Relaxed structures from a DFT study of gaseous Ti(O)H; name: hydridooxotitanium

They can include metastable forms and fragments. An ion may have rearranged or come apart. Learned potentials proposed many of the starting structures.

The neutral form of Ti(O)H (1 H, 1 O and 1 Ti atoms, doublet), relaxed in ωB97X-D3(BJ):
3
pbc="F F F"
Ti -0.374 0.246 -0.303
O -0.65 -1.332 -0.17
H 1.023 1.086 0.473

The cation of Ti(O)H (1 H, 1 O and 1 Ti atoms, charge +1, singlet), relaxed in ωB97X-D3(BJ):
3
pbc="F F F"
Ti -0.574 0.193 -0.321
O -0.145 -1.234 0.067
H 0.719 1.041 0.254

The anion of Ti(O)H (1 H, 1 O and 1 Ti atoms, charge -1, triplet), relaxed in ωB97X-D3(BJ):
3
pbc="F F F"
Ti -0.427 0.244 -0.33
O -0.598 -1.379 -0.102
H 1.025 1.135 0.432
